Relaxed point defects in ZrTa2C2 (R-3m)

Each is one defect in a periodic cell, named by the atoms that it adds and removes. Nearby atoms may have rearranged, and its site needn't be the most stable one. Unless it was free, the lattice is the bulk crystal's, which may come from another functional.

Cu in place of one Zr atom (C24CuTa24Zr11), relaxed in r2SCAN:
60
Lattice="4.7869 -8.2911 0 1.5956 6.4486 7.6572 -9.5737 -5.5274 0" pbc="T T T"
Cu -0.006 -0.004 0.483
C -6.382 -9.212 1.443
C -3.186 -9.216 1.447
C 0.008 -9.211 1.446
C 1.614 -6.451 1.445
C -4.787 -6.442 1.447
C -1.59 -6.445 1.446
C -6.394 -3.691 1.445
C -3.186 -3.679 1.446
C 0.007 -3.668 1.445
C -4.784 -11.946 1.488
C -7.95 -6.461 1.488
C -1.618 -0.934 1.491
Ta -4.783 -10.129 2.603
Ta -6.376 -7.369 2.603
Ta -3.184 -7.366 2.586
Ta 0.01 -7.369 2.603
Ta -7.993 -4.615 2.589
Ta -4.791 -4.606 2.6
Ta -1.59 -4.598 2.603
Ta 1.608 -4.599 2.598
Ta -6.384 -1.847 2.6
Ta -3.192 -1.843 2.614
Ta 0.003 -1.83 2.605
Ta -1.583 0.918 2.605
Ta 0.017 -5.518 5.024
Ta 3.204 -5.515 5.045
Ta -4.788 -2.765 5.044
Ta -1.595 -2.772 5.043
Ta 1.613 -2.759 5.045
Ta -3.198 0.005 5.043
Ta 3.189 0.008 5.036
Ta 1.602 2.757 5.036
Ta -1.623 -8.268 5.062
Ta -3.185 -5.562 5.062
Ta 4.834 -2.737 5.073
Ta -0.001 -0.001 5.054
C -1.557 -6.427 6.145
C 4.76 -0.9 6.148
C 1.601 4.572 6.148
C -3.191 -3.703 6.2
C 0.005 -3.684 6.198
C 3.218 -3.67 6.2
C -4.802 -0.912 6.2
C -1.595 -0.921 6.198
C 1.603 -0.923 6.198
C -3.188 1.847 6.198
C 0.003 1.85 6.198
C 3.198 1.846 6.2
Zr -4.762 -4.643 7.646
Zr -1.611 -4.645 7.639
Zr -6.402 -1.803 7.646
Zr -3.201 -1.848 7.646
Zr 0.006 -1.843 7.65
Zr -4.829 0.927 7.639
Zr -1.593 0.927 7.65
Zr 1.602 -4.603 7.65
Zr 3.242 -1.839 7.653
Zr 1.611 0.93 7.653
Zr 0.029 3.726 7.653

Cu in place of one Ta atom (C24CuTa23Zr12), relaxed in r2SCAN:
60
Lattice="4.7869 -8.2911 0 1.5956 6.4486 7.6572 -9.5737 -5.5274 0" pbc="T T T"
Zr -3.192 -11.051 0.005
Zr -4.797 -8.297 0.027
Zr 1.608 -8.299 0.025
Zr -6.38 -5.53 0.005
Zr 3.185 -5.533 0.005
Zr -4.785 -2.762 -0.001
Zr 1.588 -2.767 0.005
Zr -1.596 -2.749 0.025
C -6.383 -9.212 1.448
C -3.189 -9.209 1.445
C -4.783 -6.448 1.445
C -1.59 -6.445 1.432
C -1.602 -0.925 1.449
C -4.786 -11.971 1.455
C -0.006 -9.21 1.451
C 1.605 -6.452 1.471
C -7.973 -6.45 1.455
C -6.394 -3.692 1.469
C -3.193 -3.691 1.451
C 0.002 -3.675 1.471
Ta -4.788 -10.138 2.618
Ta -6.387 -7.369 2.618
Ta -3.19 -7.369 2.603
Ta -0.004 -7.37 2.605
Ta -7.987 -4.612 2.601
Ta -4.781 -4.609 2.607
Ta -1.598 -4.61 2.605
Ta 1.596 -4.606 2.613
Ta -6.382 -1.836 2.607
Ta -3.192 -1.843 2.63
Ta 0.004 -1.825 2.614
Ta -1.579 0.916 2.614
Ta -1.594 -8.299 5.039
Ta -3.197 -5.522 5.039
Ta -4.797 -2.77 5.044
Ta 4.796 -2.759 5.033
Cu 0.005 0.003 5.033
Ta -0.001 -5.528 5.055
Ta 3.222 -5.529 5.058
Ta -1.603 -2.73 5.063
Ta 1.609 -2.736 5.058
Ta -3.166 -0.023 5.063
Ta 3.161 -0.024 5.057
Ta 1.56 2.75 5.057
C -1.595 -6.448 6.197
C -3.191 -3.682 6.194
C 0.001 -3.672 6.194
C 3.185 -3.688 6.198
C -4.785 -0.923 6.194
C -1.63 -0.941 6.203
C 1.631 -0.942 6.21
C 4.786 -0.919 6.195
C -3.179 1.837 6.194
C 3.176 1.834 6.195
C 0 1.883 6.21
C 1.597 4.604 6.195
Zr -3.188 -7.368 7.65
Zr 0.002 -1.83 7.635
Zr -1.584 0.917 7.635
Zr 1.584 0.914 7.628

Cu in place of one C atom (C23CuTa24Zr12), relaxed in r2SCAN:
60
Lattice="4.7869 -8.2911 0 1.5956 6.4486 7.6572 -9.5737 -5.5274 0" pbc="T T T"
Zr -4.79 -8.293 0.001
Zr -4.784 -2.762 0.002
C -4.779 -11.979 1.439
C -6.398 -9.221 1.445
C -7.977 -6.44 1.439
C -1.583 -0.914 1.442
C -3.209 -9.231 1.463
C 0.01 -9.226 1.46
C -4.813 -6.455 1.463
C 1.622 -6.453 1.457
C -6.379 -3.683 1.453
C -3.198 -3.67 1.46
C 0.009 -3.66 1.457
Cu -1.601 -6.451 1.581
Ta -4.819 -10.164 2.606
Ta -6.425 -7.383 2.606
Ta -7.967 -4.6 2.609
Ta -4.778 -4.614 2.595
Ta 1.58 -4.615 2.591
Ta -6.384 -1.831 2.595
Ta -3.176 -1.834 2.611
Ta 0.012 -1.805 2.607
Ta -1.557 0.913 2.607
Ta -3.381 -7.479 2.709
Ta 0.184 -7.464 2.706
Ta -1.585 -4.399 2.706
Ta 3.188 -5.526 5.028
Ta -4.776 -2.757 5.034
Ta 1.595 -2.768 5.028
Ta -1.599 -2.748 5.045
Ta -3.18 -0.011 5.045
Ta 0.001 0 5.046
Ta 3.197 -0.008 5.023
Ta 1.591 2.773 5.023
Ta -1.591 -8.29 5.053
Ta -3.188 -5.524 5.053
Ta 0.003 -5.526 5.053
Ta 4.767 -2.775 5.057
C -1.599 -6.451 6.191
C -3.194 -3.685 6.203
C -0.001 -3.686 6.206
C 3.186 -3.688 6.205
C -4.788 -0.924 6.203
C -1.592 -0.919 6.221
C 1.603 -0.923 6.195
C 4.786 -0.922 6.199
C -3.193 1.842 6.206
C 0.002 1.85 6.195
C 3.194 1.844 6.189
C 1.594 4.605 6.199
Zr -4.781 -4.608 7.648
Zr 0.004 -1.913 7.592
Zr -6.381 -1.836 7.648
Zr -1.655 0.96 7.592
Zr 1.657 0.957 7.582
Zr -3.189 -7.369 7.651
Zr -1.604 -4.613 7.656
Zr 3.191 -1.84 7.654
Zr -4.797 0.918 7.656
Zr 0.002 3.683 7.654
